Relaxed crystal structures

CoSi (P213), relaxed in LDA:
{"group": "P2_13", "cell": {"a": 4.35}, "sites": [["Co", "4a", 0.1043, 0.1043, 0.1043], ["Si", "4a", 0.4069, 0.4069, 0.4069]]}
